Relaxed crystal structures

BiZn24Ga23O24N24 (Cm), relaxed in r2SCAN:
{"group": "Cm", "cell": {"a": 11.096, "b": 19.524, "c": 11.828, "beta": 117.71}, "sites": [["Bi", "2a", 0, 0, 0], ["Zn", "4b", 0.0168, 0.0835, 0.503], ["Zn", "4b", 0.0173, 0.25, 0.5033], ["Zn", "4b", 0.0177, 0.4159, 0.5044], ["Zn", "4b", 0.0677, 0.2507, 0.2543], ["Zn", "4b", 0.0692, 0.4172, 0.2557], ["Zn", "4b", 0.0697, 0.0855, 0.2572], ["Zn", "4b", 0.2602, 0.4139, 0.0013], ["Zn", "4b", 0.2648, 0.2509, 0.002], ["Zn", "4b", 0.2657, 0.0847, 0.005], ["Zn", "4b", 0.3134, 0.4132, 0.749], ["Zn", "4b", 0.3164, 0.2497, 0.7531], ["Zn", "4b", 0.3168, 0.0831, 0.7534], ["Ga", "2a", 0.0602, 0, 0.7596], ["Ga", "2a", 0.284, 0, 0.5119], ["Ga", "2a", 0.3161, 0, 0.2657], ["Ga", "2a", 0.5324, 0, 0.0124], ["Ga", "2a", 0.5593, 0, 0.7615], ["Ga", "2a", 0.784, 0, 0.5141], ["Ga", "2a", 0.8108, 0, 0.262], ["Ga", "4b", 0.0291, 0.3358, 0.0131], ["Ga", "4b", 0.0313, 0.1749, 0.0113], ["Ga", "4b", 0.0575, 0.3331, 0.7617], ["Ga", "4b", 0.0593, 0.1672, 0.7615], ["Ga", "4b", 0.2833, 0.1668, 0.5119], ["Ga", "4b", 0.2835, 0.3326, 0.5094], ["Ga", "4b", 0.3102, 0.1672, 0.2616], ["Ga", "4b", 0.3098, 0.3335, 0.2604], ["O", "4b", 0.1119, 0.4163, 0.7029], ["O", "4b", 0.1132, 0.0835, 0.703], ["O", "4b", 0.1136, 0.2506, 0.703], ["O", "4b", 0.1703, 0.2498, 0.4527], ["O", "4b", 0.1715, 0.0835, 0.4546], ["O", "4b", 0.1721, 0.4167, 0.4551], ["O", "4b", 0.3641, 0.2502, 0.2024], ["O", "4b", 0.365, 0.0834, 0.2041], ["O", "4b", 0.365, 0.4168, 0.2027], ["O", "4b", 0.3974, 0.3923, 0.9404], ["O", "4b", 0.4165, 0.2443, 0.953], ["O", "4b", 0.4183, 0.0817, 0.9539], ["N", "2a", 0.126, 0, 0.206], ["N", "2a", 0.16, 0, 0.9416], ["N", "2a", 0.367, 0, 0.6925], ["N", "2a", 0.4104, 0, 0.4456], ["N", "2a", 0.6186, 0, 0.1931], ["N", "2a", 0.6566, 0, 0.9427], ["N", "2a", 0.8673, 0, 0.6961], ["N", "2a", 0.9064, 0, 0.4431], ["N", "4b", 0.1181, 0.1678, 0.192], ["N", "4b", 0.1179, 0.3341, 0.1938], ["N", "4b", 0.1486, 0.332, 0.9416], ["N", "4b", 0.1545, 0.1674, 0.9418], ["N", "4b", 0.3654, 0.1663, 0.6916], ["N", "4b", 0.3674, 0.3315, 0.6886], ["N", "4b", 0.4062, 0.1668, 0.4419], ["N", "4b", 0.407, 0.3333, 0.4404]]}

Zn24Ga23AsO24N24 (Cm), relaxed in r2SCAN:
{"group": "Cm", "cell": {"a": 11.069, "b": 19.494, "c": 11.789, "beta": 117.72}, "sites": [["Zn", "4b", 0, 0.083, 0], ["Zn", "4b", 0.0001, 0.25, 1], ["Zn", "4b", 0.0491, 0.0843, 0.746], ["Zn", "4b", 0.0513, 0.2507, 0.7505], ["Zn", "4b", 0.0526, 0.417, 0.752], ["Zn", "4b", 0.2462, 0.0844, 0.5019], ["Zn", "4b", 0.2484, 0.2519, 0.4975], ["Zn", "4b", 0.2481, 0.4158, 0.4962], ["Zn", "4b", 0.2985, 0.0828, 0.2496], ["Zn", "4b", 0.2991, 0.2497, 0.2492], ["Zn", "4b", 0.2995, 0.4144, 0.2517], ["Zn", "4b", 0.4994, 0.0833, 0.9995], ["Ga", "2a", 0.0379, 0, 0.2593], ["Ga", "2a", 0.2651, 0, 0.0067], ["Ga", "2a", 0.2963, 0, 0.7557], ["Ga", "2a", 0.5154, 0, 0.5085], ["Ga", "2a", 0.5417, 0, 0.2571], ["Ga", "2a", 0.7657, 0, 0.0102], ["Ga", "2a", 0.7936, 0, 0.7583], ["Ga", "4b", 0.0125, 0.3363, 0.5086], ["Ga", "4b", 0.0161, 0.1742, 0.5081], ["Ga", "4b", 0.0395, 0.3337, 0.2569], ["Ga", "4b", 0.0418, 0.1673, 0.2582], ["Ga", "4b", 0.2645, 0.1664, 0.0063], ["Ga", "4b", 0.2661, 0.333, 0.0068], ["Ga", "4b", 0.2941, 0.1678, 0.758], ["Ga", "4b", 0.2936, 0.3339, 0.757], ["As", "2a", 0.9958, 0, 0.5016], ["O", "4b", 0.0941, 0.4167, 0.1979], ["O", "4b", 0.0959, 0.0819, 0.2029], ["O", "4b", 0.0958, 0.2506, 0.1992], ["O", "4b", 0.1514, 0.0826, 0.9455], ["O", "4b", 0.1531, 0.25, 0.949], ["O", "4b", 0.1538, 0.4168, 0.9506], ["O", "4b", 0.3478, 0.0836, 0.6991], ["O", "4b", 0.3477, 0.2507, 0.6987], ["O", "4b", 0.3485, 0.4174, 0.6989], ["O", "4b", 0.3889, 0.3955, 0.4418], ["O", "4b", 0.3985, 0.081, 0.4502], ["O", "4b", 0.4009, 0.2445, 0.4492], ["N", "2a", 0.1007, 0, 0.6781], ["N", "2a", 0.1286, 0, 0.4458], ["N", "2a", 0.3487, 0, 0.1872], ["N", "2a", 0.3874, 0, 0.9358], ["N", "2a", 0.6014, 0, 0.6894], ["N", "2a", 0.6384, 0, 0.4381], ["N", "2a", 0.8463, 0, 0.1913], ["N", "2a", 0.8888, 0, 0.9397], ["N", "4b", 0.1013, 0.3342, 0.6897], ["N", "4b", 0.1025, 0.1678, 0.6892], ["N", "4b", 0.133, 0.3336, 0.4373], ["N", "4b", 0.1395, 0.1679, 0.4384], ["N", "4b", 0.3465, 0.1659, 0.1867], ["N", "4b", 0.3497, 0.3323, 0.1864], ["N", "4b", 0.3895, 0.1667, 0.9384], ["N", "4b", 0.3902, 0.3336, 0.9378]]}

Zn24Ga24AsO24N23 (Cm), relaxed in r2SCAN:
{"group": "Cm", "cell": {"a": 11.117, "b": 19.478, "c": 11.894, "beta": 117.86}, "sites": [["Zn", "4b", 0, 0.0827, 0], ["Zn", "4b", 0.0004, 0.2495, 0.001], ["Zn", "4b", 0.1954, 0.0844, 0.7436], ["Zn", "4b", 0.1974, 0.4167, 0.7497], ["Zn", "4b", 0.1995, 0.2496, 0.7517], ["Zn", "4b", 0.2499, 0.085, 0.5041], ["Zn", "4b", 0.2495, 0.2499, 0.501], ["Zn", "4b", 0.2514, 0.416, 0.5007], ["Zn", "4b", 0.4462, 0.417, 0.2506], ["Zn", "4b", 0.4531, 0.2527, 0.2511], ["Zn", "4b", 0.4733, 0.1013, 0.2657], ["Zn", "4b", 0.4984, 0.0836, 0.0001], ["Ga", "2a", 0.2028, 0, 0.2676], ["Ga", "2a", 0.23, 0, 0.9808], ["Ga", "2a", 0.4646, 0, 0.7587], ["Ga", "2a", 0.4897, 0, 0.5074], ["Ga", "2a", 0.7129, 0, 0.2582], ["Ga", "2a", 0.7409, 0, 0.0085], ["Ga", "2a", 0.9574, 0, 0.7514], ["Ga", "2a", 0.9906, 0, 0.5069], ["Ga", "4b", 0.2163, 0.1661, 0.2594], ["Ga", "4b", 0.22, 0.331, 0.258], ["Ga", "4b", 0.2423, 0.1671, 0.0074], ["Ga", "4b", 0.2425, 0.3336, 0.008], ["Ga", "4b", 0.4655, 0.1672, 0.7614], ["Ga", "4b", 0.4647, 0.3332, 0.7591], ["Ga", "4b", 0.4907, 0.3329, 0.5082], ["Ga", "4b", 0.4926, 0.1681, 0.5135], ["As", "2a", 0.362, 0, 0.1962], ["O", "4b", 0.0451, 0.0837, 0.4503], ["O", "4b", 0.0467, 0.2499, 0.451], ["O", "4b", 0.0516, 0.4137, 0.4591], ["O", "4b", 0.0979, 0.0845, 0.2013], ["O", "4b", 0.1039, 0.2492, 0.2004], ["O", "4b", 0.1098, 0.413, 0.1996], ["O", "4b", 0.292, 0.0867, 0.9387], ["O", "4b", 0.2961, 0.4171, 0.9498], ["O", "4b", 0.2969, 0.2504, 0.9495], ["O", "4b", 0.3498, 0.4156, 0.698], ["O", "4b", 0.3517, 0.25, 0.7008], ["O", "4b", 0.353, 0.084, 0.7015], ["N", "2a", 0.0419, 0, 0.9302], ["N", "2a", 0.0854, 0, 0.687], ["N", "2a", 0.2973, 0, 0.4474], ["N", "2a", 0.5483, 0, 0.9389], ["N", "2a", 0.5864, 0, 0.688], ["N", "2a", 0.798, 0, 0.4384], ["N", "2a", 0.8358, 0, 0.1887], ["N", "4b", 0.0499, 0.1662, 0.9391], ["N", "4b", 0.0506, 0.3329, 0.9407], ["N", "4b", 0.085, 0.1675, 0.6872], ["N", "4b", 0.088, 0.3327, 0.6924], ["N", "4b", 0.2988, 0.3325, 0.4375], ["N", "4b", 0.3, 0.1667, 0.4394], ["N", "4b", 0.3362, 0.1719, 0.1872], ["N", "4b", 0.3399, 0.3337, 0.1873]]}

CdZn23Ga24O24N24 (Cm), relaxed in r2SCAN:
{"group": "Cm", "cell": {"a": 11.114, "b": 19.392, "c": 11.858, "beta": 117.85}, "sites": [["Cd", "2a", 0, 0, 0], ["Zn", "2a", 0.0487, 0, 0.7515], ["Zn", "2a", 0.2462, 0, 0.5028], ["Zn", "2a", 0.2995, 0, 0.2559], ["Zn", "2a", 0.4986, 0, 0.004], ["Zn", "2a", 0.5472, 0, 0.7531], ["Zn", "2a", 0.7464, 0, 0.5041], ["Zn", "2a", 0.797, 0, 0.2541], ["Zn", "4b", 0.0471, 0.3331, 0.7533], ["Zn", "4b", 0.0475, 0.1665, 0.7542], ["Zn", "4b", 0.2464, 0.3327, 0.5025], ["Zn", "4b", 0.2469, 0.1668, 0.5041], ["Zn", "4b", 0.2965, 0.1669, 0.2533], ["Zn", "4b", 0.2966, 0.3332, 0.2535], ["Zn", "4b", 0.4972, 0.3316, 0.0031], ["Zn", "4b", 0.4976, 0.1671, 0.0028], ["Ga", "4b", 0.0031, 0.4163, 0.4942], ["Ga", "4b", 0.0041, 0.0835, 0.4965], ["Ga", "4b", 0.0042, 0.2499, 0.4954], ["Ga", "4b", 0.0307, 0.0845, 0.2483], ["Ga", "4b", 0.0309, 0.2501, 0.2454], ["Ga", "4b", 0.032, 0.4165, 0.2455], ["Ga", "4b", 0.2521, 0.4155, 0.9953], ["Ga", "4b", 0.2547, 0.2497, 0.9956], ["Ga", "4b", 0.2597, 0.0841, 0.9957], ["Ga", "4b", 0.2783, 0.4158, 0.7416], ["Ga", "4b", 0.281, 0.2499, 0.7452], ["Ga", "4b", 0.2818, 0.0833, 0.7449], ["O", "2a", 0.1427, 0, 0.3022], ["O", "2a", 0.2185, 0, 0.0595], ["O", "2a", 0.3947, 0, 0.8035], ["O", "2a", 0.4492, 0, 0.553], ["O", "2a", 0.6441, 0, 0.304], ["O", "2a", 0.7007, 0, 0.054], ["O", "2a", 0.8868, 0, 0.7871], ["O", "2a", 0.9497, 0, 0.554], ["O", "4b", 0.1444, 0.3331, 0.304], ["O", "4b", 0.1451, 0.1673, 0.3054], ["O", "4b", 0.1985, 0.3321, 0.0539], ["O", "4b", 0.2001, 0.1662, 0.0536], ["O", "4b", 0.3943, 0.1667, 0.8031], ["O", "4b", 0.394, 0.3334, 0.8033], ["O", "4b", 0.4494, 0.1668, 0.554], ["O", "4b", 0.4499, 0.3332, 0.5549], ["N", "4b", 0.159, 0.2499, 0.8155], ["N", "4b", 0.1588, 0.4166, 0.8149], ["N", "4b", 0.1601, 0.0834, 0.8158], ["N", "4b", 0.1943, 0.4159, 0.5621], ["N", "4b", 0.1962, 0.0832, 0.5648], ["N", "4b", 0.1962, 0.2499, 0.5653], ["N", "4b", 0.4077, 0.4165, 0.317], ["N", "4b", 0.4086, 0.0839, 0.3145], ["N", "4b", 0.4086, 0.2501, 0.3154], ["N", "4b", 0.4425, 0.4105, 0.0699], ["N", "4b", 0.4463, 0.249, 0.0655], ["N", "4b", 0.451, 0.0838, 0.0656]]}

Zn24Ga23AlO24N24 (Cm), relaxed in r2SCAN:
{"group": "Cm", "cell": {"a": 11.074, "b": 19.346, "c": 11.829, "beta": 117.91}, "sites": [["Zn", "4b", 0, 0.0823, 0], ["Zn", "4b", 0.0003, 0.2499, 0.9991], ["Zn", "4b", 0.0007, 0.4166, 0.9993], ["Zn", "4b", 0.0501, 0.0832, 0.7488], ["Zn", "4b", 0.0503, 0.25, 0.749], ["Zn", "4b", 0.0508, 0.4169, 0.7498], ["Zn", "4b", 0.2503, 0.25, 0.4989], ["Zn", "4b", 0.2505, 0.4167, 0.4988], ["Zn", "4b", 0.2505, 0.0831, 0.4992], ["Zn", "4b", 0.2996, 0.0831, 0.2489], ["Zn", "4b", 0.3001, 0.2501, 0.2489], ["Zn", "4b", 0.3018, 0.4176, 0.2492], ["Ga", "2a", 0.0076, 0, 0.4893], ["Ga", "2a", 0.258, 0, 0.9911], ["Ga", "2a", 0.2847, 0, 0.7413], ["Ga", "2a", 0.5081, 0, 0.4911], ["Ga", "2a", 0.535, 0, 0.241], ["Ga", "2a", 0.7601, 0, 0.9928], ["Ga", "2a", 0.7849, 0, 0.7412], ["Ga", "4b", 0.0078, 0.1666, 0.4909], ["Ga", "4b", 0.0079, 0.3334, 0.4911], ["Ga", "4b", 0.0341, 0.1659, 0.2407], ["Ga", "4b", 0.0346, 0.3333, 0.241], ["Ga", "4b", 0.2577, 0.1666, 0.9908], ["Ga", "4b", 0.2579, 0.3334, 0.991], ["Ga", "4b", 0.2848, 0.1666, 0.7408], ["Ga", "4b", 0.2849, 0.3334, 0.7411], ["Al", "2a", 0.0393, 0, 0.2433], ["O", "4b", 0.1438, 0.0799, 0.2973], ["O", "4b", 0.1474, 0.2494, 0.2994], ["O", "4b", 0.1483, 0.4167, 0.2994], ["O", "4b", 0.2032, 0.0833, 0.0497], ["O", "4b", 0.2033, 0.25, 0.0495], ["O", "4b", 0.2033, 0.4166, 0.0496], ["O", "4b", 0.398, 0.0833, 0.7996], ["O", "4b", 0.3978, 0.25, 0.7994], ["O", "4b", 0.3981, 0.4168, 0.8], ["O", "4b", 0.4532, 0.0833, 0.5496], ["O", "4b", 0.4534, 0.2501, 0.5495], ["O", "4b", 0.4533, 0.4168, 0.5491], ["N", "2a", 0.162, 0, 0.8109], ["N", "2a", 0.2005, 0, 0.5611], ["N", "2a", 0.4122, 0, 0.3108], ["N", "2a", 0.4503, 0, 0.0608], ["N", "2a", 0.6632, 0, 0.8121], ["N", "2a", 0.7004, 0, 0.5609], ["N", "2a", 0.9167, 0, 0.309], ["N", "2a", 0.9525, 0, 0.0666], ["N", "4b", 0.162, 0.1666, 0.8104], ["N", "4b", 0.1621, 0.3333, 0.8107], ["N", "4b", 0.2003, 0.1665, 0.5602], ["N", "4b", 0.2004, 0.3334, 0.5607], ["N", "4b", 0.4115, 0.1665, 0.3107], ["N", "4b", 0.4117, 0.3334, 0.3106], ["N", "4b", 0.4502, 0.1667, 0.0607], ["N", "4b", 0.4504, 0.3335, 0.0605]]}

Zn24InGa23O24N24 (Cm), relaxed in r2SCAN:
{"group": "Cm", "cell": {"a": 11.102, "b": 19.421, "c": 11.856, "beta": 117.9}, "sites": [["Zn", "4b", 0, 0.0831, 0], ["Zn", "4b", 0.0004, 0.415, 0.003], ["Zn", "4b", 0.1963, 0.0847, 0.7496], ["Zn", "4b", 0.199, 0.2503, 0.7493], ["Zn", "4b", 0.2024, 0.4153, 0.7493], ["Zn", "4b", 0.2479, 0.0847, 0.4965], ["Zn", "4b", 0.2495, 0.2501, 0.4989], ["Zn", "4b", 0.2501, 0.4166, 0.4992], ["Zn", "4b", 0.4493, 0.0837, 0.2485], ["Zn", "4b", 0.4498, 0.2501, 0.2492], ["Zn", "4b", 0.4506, 0.4161, 0.2505], ["Zn", "4b", 0.4995, 0.2502, 0.9997], ["In", "2a", 0.4614, 0, 0.7546], ["Ga", "2a", 0.2163, 0, 0.2591], ["Ga", "2a", 0.2424, 0, 0.0081], ["Ga", "2a", 0.4949, 0, 0.5041], ["Ga", "2a", 0.7161, 0, 0.2581], ["Ga", "2a", 0.7455, 0, 0.0121], ["Ga", "2a", 0.9658, 0, 0.7577], ["Ga", "2a", 0.9925, 0, 0.5078], ["Ga", "4b", 0.2156, 0.167, 0.2565], ["Ga", "4b", 0.2162, 0.3331, 0.2583], ["Ga", "4b", 0.2415, 0.1669, 0.0071], ["Ga", "4b", 0.2418, 0.3334, 0.0075], ["Ga", "4b", 0.4637, 0.1694, 0.7569], ["Ga", "4b", 0.4649, 0.3336, 0.7581], ["Ga", "4b", 0.4921, 0.1668, 0.5071], ["Ga", "4b", 0.4922, 0.333, 0.5081], ["O", "4b", 0.0464, 0.0836, 0.4494], ["O", "4b", 0.0469, 0.2499, 0.4489], ["O", "4b", 0.0465, 0.4157, 0.4468], ["O", "4b", 0.1023, 0.2501, 0.1988], ["O", "4b", 0.1034, 0.0833, 0.2], ["O", "4b", 0.1038, 0.4162, 0.2015], ["O", "4b", 0.2964, 0.0835, 0.9494], ["O", "4b", 0.2963, 0.2502, 0.9488], ["O", "4b", 0.2966, 0.4169, 0.9497], ["O", "4b", 0.3418, 0.0918, 0.6933], ["O", "4b", 0.3508, 0.2517, 0.6987], ["O", "4b", 0.3543, 0.4166, 0.6989], ["N", "2a", 0.05, 0, 0.938], ["N", "2a", 0.0894, 0, 0.6884], ["N", "2a", 0.3022, 0, 0.4406], ["N", "2a", 0.3384, 0, 0.1886], ["N", "2a", 0.5554, 0, 0.9531], ["N", "2a", 0.6004, 0, 0.6824], ["N", "2a", 0.8003, 0, 0.4385], ["N", "2a", 0.8419, 0, 0.1918], ["N", "4b", 0.0494, 0.1665, 0.9383], ["N", "4b", 0.0495, 0.3329, 0.9374], ["N", "4b", 0.0863, 0.1678, 0.688], ["N", "4b", 0.0868, 0.3334, 0.6876], ["N", "4b", 0.2999, 0.1674, 0.4363], ["N", "4b", 0.3002, 0.3332, 0.4381], ["N", "4b", 0.338, 0.1669, 0.1869], ["N", "4b", 0.338, 0.3333, 0.1877]]}

Zn24Ga23SbO24N24 (Cm), relaxed in r2SCAN:
{"group": "Cm", "cell": {"a": 11.08, "b": 19.517, "c": 11.816, "beta": 117.72}, "sites": [["Zn", "4b", 0, 0.083, 0], ["Zn", "4b", 0.0004, 0.2497, 0.9997], ["Zn", "4b", 0.2009, 0.0835, 0.7505], ["Zn", "4b", 0.2012, 0.25, 0.7503], ["Zn", "4b", 0.2006, 0.4167, 0.7499], ["Zn", "4b", 0.2521, 0.2491, 0.5012], ["Zn", "4b", 0.2521, 0.4148, 0.501], ["Zn", "4b", 0.2527, 0.0829, 0.502], ["Zn", "4b", 0.4467, 0.0846, 0.2471], ["Zn", "4b", 0.4466, 0.4159, 0.2515], ["Zn", "4b", 0.4499, 0.2483, 0.2485], ["Zn", "4b", 0.4986, 0.0861, 0.9979], ["Ga", "2a", 0.215, 0, 0.2589], ["Ga", "2a", 0.2425, 0, 0.0079], ["Ga", "2a", 0.4666, 0, 0.7593], ["Ga", "2a", 0.4944, 0, 0.5081], ["Ga", "2a", 0.7409, 0, 0.007], ["Ga", "2a", 0.9668, 0, 0.7578], ["Ga", "2a", 0.9977, 0, 0.509], ["Ga", "4b", 0.2132, 0.1635, 0.2592], ["Ga", "4b", 0.2179, 0.3245, 0.259], ["Ga", "4b", 0.2412, 0.1665, 0.0081], ["Ga", "4b", 0.2432, 0.3326, 0.0085], ["Ga", "4b", 0.4672, 0.1672, 0.7567], ["Ga", "4b", 0.4666, 0.3333, 0.7579], ["Ga", "4b", 0.494, 0.1663, 0.5072], ["Ga", "4b", 0.4949, 0.3325, 0.5087], ["Sb", "2a", 0.682, 0, 0.2473], ["O", "4b", 0.0482, 0.0834, 0.4499], ["O", "4b", 0.0485, 0.2504, 0.4493], ["O", "4b", 0.049, 0.4169, 0.4492], ["O", "4b", 0.0886, 0.3938, 0.1905], ["O", "4b", 0.0996, 0.0814, 0.2005], ["O", "4b", 0.1017, 0.2442, 0.1996], ["O", "4b", 0.2957, 0.0834, 0.9491], ["O", "4b", 0.2973, 0.2493, 0.9497], ["O", "4b", 0.2969, 0.4172, 0.9513], ["O", "4b", 0.3543, 0.2501, 0.6996], ["O", "4b", 0.354, 0.4168, 0.6989], ["O", "4b", 0.3551, 0.0834, 0.701], ["N", "2a", 0.0498, 0, 0.9382], ["N", "2a", 0.091, 0, 0.6891], ["N", "2a", 0.3021, 0, 0.4397], ["N", "2a", 0.3378, 0, 0.1887], ["N", "2a", 0.5486, 0, 0.9405], ["N", "2a", 0.59, 0, 0.6892], ["N", "2a", 0.8048, 0, 0.4414], ["N", "2a", 0.8329, 0, 0.1911], ["N", "4b", 0.0487, 0.1661, 0.9379], ["N", "4b", 0.051, 0.3319, 0.9361], ["N", "4b", 0.0906, 0.1668, 0.6889], ["N", "4b", 0.0909, 0.3334, 0.6876], ["N", "4b", 0.3018, 0.1658, 0.44], ["N", "4b", 0.3031, 0.332, 0.4396], ["N", "4b", 0.3338, 0.1668, 0.1882], ["N", "4b", 0.3403, 0.3319, 0.1887]]}

Zn24Ga24PO24N23 (Cm), relaxed in r2SCAN:
{"group": "Cm", "cell": {"a": 11.111, "b": 19.458, "c": 11.885, "beta": 117.86}, "sites": [["Zn", "4b", 0, 0.0827, 0], ["Zn", "4b", 0.0005, 0.2495, 0.0009], ["Zn", "4b", 0.0014, 0.4164, 0], ["Zn", "4b", 0.0486, 0.4158, 0.7447], ["Zn", "4b", 0.0519, 0.0833, 0.7498], ["Zn", "4b", 0.0518, 0.2504, 0.7514], ["Zn", "4b", 0.2495, 0.4161, 0.5006], ["Zn", "4b", 0.2513, 0.2499, 0.5009], ["Zn", "4b", 0.2537, 0.0848, 0.5036], ["Zn", "4b", 0.2938, 0.4023, 0.2628], ["Zn", "4b", 0.2983, 0.2477, 0.251], ["Zn", "4b", 0.3038, 0.0831, 0.2505], ["Ga", "2a", 0.0175, 0, 0.5076], ["Ga", "2a", 0.0617, 0, 0.2664], ["Ga", "2a", 0.2673, 0, 0.0085], ["Ga", "2a", 0.2939, 0, 0.7587], ["Ga", "2a", 0.5162, 0, 0.507], ["Ga", "2a", 0.5448, 0, 0.2581], ["Ga", "2a", 0.7532, 0, 0.9856], ["Ga", "2a", 0.7937, 0, 0.7525], ["Ga", "4b", 0.0173, 0.3329, 0.5083], ["Ga", "4b", 0.0201, 0.1679, 0.5127], ["Ga", "4b", 0.0389, 0.3314, 0.258], ["Ga", "4b", 0.0429, 0.1662, 0.2592], ["Ga", "4b", 0.2652, 0.333, 0.0076], ["Ga", "4b", 0.2655, 0.1665, 0.0081], ["Ga", "4b", 0.2941, 0.3333, 0.759], ["Ga", "4b", 0.2954, 0.1671, 0.7609], ["P", "2a", 0.8375, 0, 0.1955], ["O", "4b", 0.091, 0.4136, 0.1996], ["O", "4b", 0.0966, 0.2493, 0.2004], ["O", "4b", 0.1025, 0.0844, 0.2011], ["O", "4b", 0.1475, 0.4139, 0.9404], ["O", "4b", 0.1527, 0.2496, 0.9496], ["O", "4b", 0.1536, 0.0829, 0.9499], ["O", "4b", 0.3484, 0.0839, 0.7013], ["O", "4b", 0.348, 0.4158, 0.6983], ["O", "4b", 0.3488, 0.25, 0.7007], ["O", "4b", 0.404, 0.2499, 0.4508], ["O", "4b", 0.4048, 0.0837, 0.4502], ["O", "4b", 0.4068, 0.4142, 0.4577], ["N", "2a", 0.1014, 0, 0.6881], ["N", "2a", 0.1485, 0, 0.4462], ["N", "2a", 0.3524, 0, 0.1887], ["N", "2a", 0.3903, 0, 0.9389], ["N", "2a", 0.6013, 0, 0.687], ["N", "2a", 0.6401, 0, 0.4383], ["N", "2a", 0.8881, 0, 0.9315], ["N", "4b", 0.1019, 0.3326, 0.6874], ["N", "4b", 0.1037, 0.1672, 0.6918], ["N", "4b", 0.1392, 0.1667, 0.4392], ["N", "4b", 0.1387, 0.3326, 0.4377], ["N", "4b", 0.348, 0.1664, 0.1875], ["N", "4b", 0.3508, 0.329, 0.1875], ["N", "4b", 0.3891, 0.3337, 0.9391], ["N", "4b", 0.3898, 0.167, 0.9404]]}

MgZn23Ga24O24N24 (Cm), relaxed in r2SCAN:
{"group": "Cm", "cell": {"a": 11.089, "b": 19.363, "c": 11.836, "beta": 117.91}, "sites": [["Mg", "2a", 0, 0, 0], ["Zn", "2a", 0.0457, 0, 0.7532], ["Zn", "2a", 0.2453, 0, 0.5042], ["Zn", "2a", 0.2965, 0, 0.2557], ["Zn", "2a", 0.4962, 0, 0.0049], ["Zn", "2a", 0.5456, 0, 0.755], ["Zn", "2a", 0.7456, 0, 0.5047], ["Zn", "2a", 0.7956, 0, 0.2547], ["Zn", "4b", 0.0457, 0.1667, 0.7552], ["Zn", "4b", 0.0457, 0.3333, 0.755], ["Zn", "4b", 0.2456, 0.1667, 0.5047], ["Zn", "4b", 0.2458, 0.3333, 0.505], ["Zn", "4b", 0.2956, 0.1667, 0.255], ["Zn", "4b", 0.2957, 0.3333, 0.2549], ["Zn", "4b", 0.4953, 0.3335, 0.0057], ["Zn", "4b", 0.496, 0.1668, 0.0049], ["Ga", "4b", 0.0033, 0.0834, 0.4966], ["Ga", "4b", 0.0033, 0.25, 0.4969], ["Ga", "4b", 0.0033, 0.4166, 0.4969], ["Ga", "4b", 0.0291, 0.0835, 0.2459], ["Ga", "4b", 0.0301, 0.25, 0.2469], ["Ga", "4b", 0.0304, 0.4166, 0.247], ["Ga", "4b", 0.2532, 0.25, 0.997], ["Ga", "4b", 0.2537, 0.4166, 0.9972], ["Ga", "4b", 0.2547, 0.0836, 0.9971], ["Ga", "4b", 0.2801, 0.0833, 0.7467], ["Ga", "4b", 0.28, 0.25, 0.7469], ["Ga", "4b", 0.2796, 0.4165, 0.7466], ["O", "2a", 0.143, 0, 0.3047], ["O", "2a", 0.1994, 0, 0.0552], ["O", "2a", 0.393, 0, 0.8053], ["O", "2a", 0.4485, 0, 0.5552], ["O", "2a", 0.6433, 0, 0.3055], ["O", "2a", 0.6984, 0, 0.0554], ["O", "2a", 0.8938, 0, 0.8065], ["O", "2a", 0.9486, 0, 0.5553], ["O", "4b", 0.1431, 0.1667, 0.3054], ["O", "4b", 0.1433, 0.3333, 0.3056], ["O", "4b", 0.1984, 0.3331, 0.0554], ["O", "4b", 0.1987, 0.1665, 0.0554], ["O", "4b", 0.393, 0.1666, 0.8053], ["O", "4b", 0.3931, 0.3334, 0.8054], ["O", "4b", 0.4487, 0.1667, 0.5554], ["O", "4b", 0.4488, 0.3333, 0.5555], ["N", "4b", 0.1574, 0.25, 0.8166], ["N", "4b", 0.1572, 0.4167, 0.8166], ["N", "4b", 0.1575, 0.0833, 0.8167], ["N", "4b", 0.1955, 0.0833, 0.5664], ["N", "4b", 0.1956, 0.25, 0.5666], ["N", "4b", 0.1956, 0.4167, 0.5665], ["N", "4b", 0.4074, 0.25, 0.3166], ["N", "4b", 0.4072, 0.4167, 0.3166], ["N", "4b", 0.4077, 0.0834, 0.3166], ["N", "4b", 0.4451, 0.4169, 0.0664], ["N", "4b", 0.4465, 0.0834, 0.0668], ["N", "4b", 0.4455, 0.2498, 0.0666]]}
